Relaxed surfaces of Ca4CuAsS3 (P63/mmc)

Miller indices refer to the conventional cell with roughly a = 4.1 Å, c = 27.6 Å. A slab's termination, or an adsorbate's site, needn't be the most stable one. Unless it was free, the lattice is the bulk crystal's, which may come from another functional.

A (1 1 -2 16) slab (16 As, 64 Ca, 16 Cu and 48 S atoms), relaxed in r2SCAN:
144
Lattice="7.0739 0 0 0 42.7634 0 0 0 24.6806" pbc="T T F"
As 6.046 6.193 7.501
As 1.028 27.575 7.501
S 1.553 0.452 7.597
Ca 0.451 3.009 7.573
S 5.521 21.833 7.597
Ca 6.623 24.391 7.573
Cu 1.174 5.796 7.825
S 3.263 16.693 7.819
Cu 5.9 27.177 7.825
S 3.811 38.075 7.819
S 1.072 11.546 7.899
Ca 4.325 19.279 7.888
S 6.002 32.927 7.899
Ca 2.748 40.66 7.888
Ca 7.045 8.971 8.029
Ca 2.095 14.135 8.024
Ca 0.029 30.352 8.029
Ca 4.979 35.517 8.024
Cu 5.064 4.43 8.762
Cu 2.01 25.812 8.762
Ca 3.733 1.486 8.904
As 2.693 4.428 8.9
Ca 3.341 22.868 8.904
As 4.381 25.81 8.9
S 2.131 20.298 9.025
S 4.943 41.68 9.025
Ca 3.778 7.268 9.21
S 4.788 9.89 9.223
S 6.966 15.109 9.192
Ca 1.097 17.654 9.198
Ca 3.296 28.649 9.21
S 2.286 31.271 9.223
S 0.108 36.49 9.192
Ca 5.977 39.036 9.198
Ca 5.96 12.456 9.281
Ca 1.114 33.837 9.281
Ca 6.826 21.373 10.06
Ca 0.248 42.754 10.06
As 6.133 2.852 10.215
Ca 4.586 16.156 10.25
S 5.716 18.763 10.235
As 0.941 24.233 10.215
Ca 2.487 37.537 10.25
S 1.358 40.145 10.235
Cu 1.445 2.921 10.324
Ca 2.386 10.957 10.318
S 3.493 13.562 10.342
Cu 5.629 24.302 10.324
Ca 4.688 32.339 10.318
S 3.58 34.943 10.342
S 1.302 8.353 10.415
S 5.772 29.735 10.415
Ca 0.125 5.785 10.496
Ca 6.949 27.166 10.496
Ca 3.321 19.841 11.547
Ca 3.753 41.223 11.547
As 2.601 1.343 11.695
Cu 4.971 1.327 11.651
Ca 5.952 9.415 11.744
Ca 1.077 14.606 11.714
S 2.215 17.229 11.687
Cu 2.103 22.709 11.651
As 4.473 22.725 11.695
Ca 1.122 30.797 11.744
Ca 5.997 35.988 11.714
S 4.859 38.611 11.687
Ca 3.759 4.206 11.802
S 4.855 6.795 11.788
S 0.003 12.001 11.759
Ca 3.315 25.588 11.802
S 2.219 28.177 11.788
S 7.071 33.383 11.759
S 3.534 10.48 12.921
Ca 4.659 13.065 12.936
S 5.756 15.685 12.892
Ca 6.852 18.274 12.878
S 3.54 31.861 12.921
Ca 2.415 34.447 12.936
S 1.318 37.067 12.892
Ca 0.222 39.656 12.878
S 1.322 5.252 12.994
Ca 2.46 7.874 12.966
As 0.936 21.138 12.986
Cu 5.64 21.154 13.03
S 5.752 26.633 12.994
Ca 4.614 29.256 12.966
Cu 1.434 42.535 13.03
As 6.138 42.519 12.986
Ca 0.216 2.639 13.134
Ca 6.858 24.021 13.134
Ca 3.412 16.696 14.184
Ca 3.662 38.077 14.184
S 0.044 8.919 14.338
S 2.235 14.127 14.266
S 7.03 30.301 14.338
S 4.839 35.509 14.266
S 4.895 3.718 14.445
Ca 6.024 6.325 14.431
Ca 1.151 11.524 14.362
Cu 2.092 19.56 14.356
S 2.179 25.099 14.445
Ca 1.05 27.706 14.431
Ca 5.923 32.905 14.362
Cu 4.982 40.942 14.356
As 4.478 19.629 14.465
As 2.596 41.01 14.465
Ca 3.785 1.108 14.621
Ca 3.289 22.49 14.621
Ca 4.65 10.025 15.4
Ca 2.423 31.407 15.4
Ca 2.44 4.827 15.482
S 3.645 7.372 15.488
S 5.823 12.591 15.458
Ca 6.833 15.213 15.471
Ca 4.634 26.208 15.482
S 3.429 28.754 15.488
S 1.251 33.972 15.458
Ca 0.241 36.595 15.471
S 1.406 2.183 15.656
S 5.668 23.564 15.656
As 0.844 18.053 15.78
Ca 6.878 20.994 15.777
As 6.23 39.434 15.78
Ca 0.196 42.376 15.777
Cu 5.547 18.05 15.919
Cu 1.527 39.432 15.919
Ca 1.442 8.345 16.657
Ca 3.566 13.51 16.652
Ca 5.632 29.727 16.657
Ca 3.508 34.892 16.652
Ca 6.285 3.202 16.793
S 2.465 10.935 16.782
Ca 0.788 24.584 16.793
S 4.609 32.317 16.782
S 0.274 5.787 16.862
Cu 2.363 16.685 16.856
S 6.8 27.169 16.862
Cu 4.711 38.067 16.856
S 5.09 0.647 17.084
Ca 3.086 19.471 17.107
S 1.984 22.029 17.084
Ca 3.988 40.853 17.107
As 4.565 16.288 17.18
As 2.509 37.669 17.18

A (10-16) slab (8 As, 32 Ca, 8 Cu and 24 S atoms), relaxed in r2SCAN:
72
Lattice="4.0841 0 0 0 34.8072 0 0 0 25.5335" pbc="T T F"
S 2.042 18.092 7.623
Ca 0 24.243 7.91
As 2.042 31.128 7.983
Cu 0 13.171 8.27
Ca 0 33.306 8.312
S 2.042 0.493 8.423
Ca 0 2.418 8.627
S 2.042 4.418 8.634
S 0 21.866 8.633
Ca 2.042 15.79 8.677
Ca 0 6.331 8.815
S 2.042 8.343 8.768
Ca 2.042 28.326 8.795
Ca 0 10.246 8.875
Cu 0 30.369 8.878
As 2.042 12.645 8.952
Ca 0 19.017 9.068
S 2.042 25.48 9.142
Ca 2.042 22.191 10.437
S 0 16.218 10.496
As 0 28.836 10.808
Cu 2.042 11.325 10.951
Ca 2.042 31.234 11.046
S 0 33.168 11.211
Ca 2.042 0.323 11.261
S 2.042 19.645 11.345
S 0 2.307 11.41
Ca 0 13.636 11.365
Ca 0 25.84 11.429
Ca 2.042 4.264 11.494
S 0 6.29 11.607
Ca 2.042 8.245 11.618
Cu 2.042 28.129 11.773
As 0 10.603 11.904
Ca 2.042 17.036 12.338
S 0 23.175 12.265
Ca 0 20.231 13.196
S 2.042 14.092 13.269
As 2.042 26.664 13.63
Cu 0 9.139 13.76
Ca 0 29.023 13.916
S 2.042 30.978 13.926
Ca 0 33.003 14.039
S 2.042 0.154 14.124
Ca 2.042 11.428 14.105
S 0 17.623 14.188
Ca 2.042 23.632 14.168
Ca 0 2.137 14.273
S 2.042 4.1 14.322
Ca 0 6.034 14.487
Cu 0 25.943 14.582
As 2.042 8.431 14.726
S 2.042 21.05 15.037
Ca 0 15.076 15.097
S 0 11.788 16.391
Ca 2.042 18.251 16.465
As 0 24.623 16.581
Cu 2.042 6.898 16.655
Ca 0 8.942 16.738
Ca 2.042 27.022 16.659
Ca 2.042 30.937 16.719
S 0 28.924 16.765
Ca 2.042 0.043 16.907
S 2.042 15.402 16.901
Ca 0 21.478 16.856
S 0 32.849 16.899
S 0 1.968 17.111
Ca 2.042 3.962 17.222
Cu 2.042 24.097 17.264
As 0 6.14 17.55
Ca 2.042 13.025 17.624
S 0 19.176 17.91

A (11-28) slab (12 As, 48 Ca, 12 Cu and 36 S atoms), relaxed in r2SCAN:
108
Lattice="7.0739 0 0 0 32.0634 0 0 0 27.5148" pbc="T T F"
S 2.029 14.314 7.65
S 5.045 30.346 7.65
Ca 7.002 15.747 8.374
Ca 0.072 31.779 8.374
Ca 0.944 12.14 8.667
Ca 6.129 28.171 8.667
As 2.135 1.795 9.151
As 4.939 17.827 9.151
Cu 4.389 1.527 9.426
Cu 2.684 17.559 9.426
S 6.92 9.723 9.485
S 5.824 13.474 9.462
S 0.154 25.755 9.485
S 1.25 29.506 9.462
Ca 3.473 14.832 9.873
Ca 3.601 30.864 9.873
Ca 7.011 3.263 10.4
Ca 5.724 7.521 10.443
Ca 0.063 19.295 10.4
Ca 1.35 23.553 10.443
Ca 4.762 11.14 10.46
Ca 2.312 27.172 10.46
Cu 1.251 0.639 11.039
As 5.902 0.677 11.005
As 1.172 16.709 11.005
Cu 5.823 16.671 11.039
S 4.835 4.976 11.104
S 2.345 12.473 11.108
S 2.239 21.008 11.104
S 4.729 28.505 11.108
S 3.508 8.734 11.274
S 3.566 24.765 11.274
Ca 1.148 10.103 11.948
Ca 7.053 13.944 11.937
Ca 5.925 26.134 11.948
Ca 0.021 29.976 11.937
Ca 3.49 2.483 11.965
Ca 3.584 18.514 11.965
Ca 2.523 6.316 12.161
Ca 4.551 22.347 12.161
S 1.21 3.921 12.829
S 0.026 7.664 12.83
Cu 2.36 15.709 12.804
S 5.864 19.953 12.829
S 7.048 23.695 12.83
Cu 4.714 31.74 12.804
As 4.716 15.701 12.885
As 2.358 31.733 12.885
S 5.896 11.527 12.97
S 1.178 27.558 12.97
Ca 5.934 5.233 13.689
Ca 3.51 12.971 13.685
Ca 1.14 21.265 13.689
Ca 3.564 29.003 13.685
Ca 0.027 1.405 13.83
Ca 4.677 9.143 13.826
Ca 7.047 17.437 13.83
Ca 2.397 25.175 13.826
S 4.715 2.849 14.545
S 2.359 18.881 14.545
As 1.179 14.707 14.63
As 5.895 30.738 14.63
S 3.511 6.712 14.685
S 2.327 10.455 14.686
Cu 5.897 14.699 14.711
S 3.563 22.744 14.685
S 4.747 26.487 14.686
Cu 1.177 30.731 14.711
Ca 1.014 8.06 15.354
Ca 6.059 24.092 15.354
Ca 0.047 11.893 15.55
Ca 7.027 27.925 15.55
Ca 3.558 0.432 15.578
Ca 2.388 4.273 15.567
Ca 3.516 16.464 15.578
Ca 4.685 20.305 15.567
S 0.029 5.642 16.241
S 7.045 21.674 16.241
S 1.192 1.903 16.407
S 5.776 9.4 16.411
S 5.882 17.934 16.407
S 1.298 25.432 16.411
Cu 2.286 13.737 16.476
As 4.709 13.699 16.509
As 2.365 29.73 16.509
Cu 4.788 29.769 16.476
Ca 5.849 3.236 17.055
Ca 4.887 6.855 17.072
Ca 3.599 11.113 17.115
Ca 1.225 19.268 17.055
Ca 2.187 22.886 17.072
Ca 3.474 27.144 17.115
Ca 7.01 15.575 17.642
Ca 0.064 31.607 17.642
S 3.691 4.653 18.03
S 3.383 20.685 18.03
S 4.787 0.901 18.053
Cu 6.221 12.849 18.089
S 2.287 16.933 18.053
Cu 0.853 28.88 18.089
As 1.402 12.581 18.364
As 5.672 28.613 18.364
Ca 2.592 2.236 18.848
Ca 4.481 18.268 18.848
Ca 3.465 14.661 19.141
Ca 3.609 30.692 19.141
S 1.508 0.062 19.865
S 5.565 16.093 19.865

A (11-20) slab (12 As, 48 Ca, 12 Cu and 36 S atoms), relaxed in r2SCAN:
108
Lattice="7.0739 0 0 0 27.5896 0 0 0 25.2303" pbc="T T F"
As 1.79 6.897 7.302
As 5.283 20.692 7.302
S 0 0 7.62
S 4.477 3.219 7.623
Ca 6.681 4.876 7.648
Ca 6.681 8.919 7.648
S 4.477 10.576 7.623
S 0 13.795 7.62
S 2.597 17.013 7.623
Ca 0.393 18.671 7.648
Ca 0.393 22.714 7.648
S 2.597 24.371 7.623
Cu 4.053 6.897 7.684
Cu 3.021 20.692 7.684
Ca 2.243 1.612 7.793
Ca 2.243 12.183 7.793
Ca 4.831 15.406 7.793
Ca 4.831 25.978 7.793
Ca 5.802 1.629 9.502
Ca 3.272 4.847 9.509
Cu 0.95 6.897 9.518
As 5.606 6.897 9.481
Ca 3.272 8.948 9.509
Ca 5.802 12.165 9.502
Ca 1.272 15.424 9.502
Ca 3.802 18.641 9.509
As 1.468 20.692 9.481
Cu 6.124 20.692 9.518
Ca 3.802 22.743 9.509
Ca 1.272 25.96 9.502
S 3.537 0 9.615
S 0.98 3.275 9.56
S 0.98 10.52 9.56
S 3.537 13.795 9.615
S 6.094 17.07 9.56
S 6.094 24.314 9.56
S 0 0 11.617
S 4.553 3.281 11.618
Ca 6.856 4.893 11.618
As 2.089 6.897 11.603
Cu 4.452 6.897 11.558
Ca 6.856 8.902 11.618
S 4.553 10.513 11.618
S 0 13.795 11.617
S 2.521 17.076 11.618
Ca 0.217 18.688 11.618
Cu 2.621 20.692 11.558
As 4.985 20.692 11.603
Ca 0.217 22.697 11.618
S 2.521 24.308 11.618
Ca 2.271 1.636 11.667
Ca 2.271 12.159 11.667
Ca 4.803 15.43 11.667
Ca 4.803 25.954 11.667
S 3.537 0 13.613
Ca 5.808 1.636 13.564
S 1.016 3.281 13.613
Ca 3.319 4.893 13.613
As 5.626 6.897 13.627
Ca 3.319 8.902 13.613
S 1.016 10.513 13.613
Ca 5.808 12.159 13.564
S 3.537 13.795 13.613
Ca 1.266 15.43 13.564
S 6.058 17.076 13.613
Ca 3.754 18.688 13.613
As 1.448 20.692 13.627
Ca 3.754 22.697 13.613
S 6.058 24.308 13.613
Ca 1.266 25.954 13.564
Cu 0.916 6.897 13.672
Cu 6.158 20.692 13.672
S 0 0 15.616
S 0 13.795 15.616
Ca 2.265 1.629 15.729
S 4.516 3.275 15.67
Ca 6.809 4.847 15.722
As 2.069 6.897 15.749
Cu 4.487 6.897 15.712
Ca 6.809 8.948 15.722
S 4.516 10.52 15.67
Ca 2.265 12.165 15.729
Ca 4.809 15.424 15.729
S 2.557 17.07 15.67
Ca 0.265 18.641 15.722
Cu 2.587 20.692 15.712
As 5.005 20.692 15.749
Ca 0.265 22.743 15.722
S 2.557 24.314 15.67
Ca 4.809 25.96 15.729
Ca 5.78 1.612 17.438
Ca 5.78 12.183 17.438
Ca 1.294 15.406 17.438
Ca 1.294 25.978 17.438
Cu 0.516 6.897 17.546
Cu 6.558 20.692 17.546
S 3.537 0 17.61
S 0.94 3.219 17.608
Ca 3.144 4.876 17.583
Ca 3.144 8.919 17.583
S 0.94 10.576 17.608
S 3.537 13.795 17.61
S 6.134 17.013 17.608
Ca 3.93 18.671 17.583
Ca 3.93 22.714 17.583
S 6.134 24.371 17.608
As 5.327 6.897 17.928
As 1.747 20.692 17.928
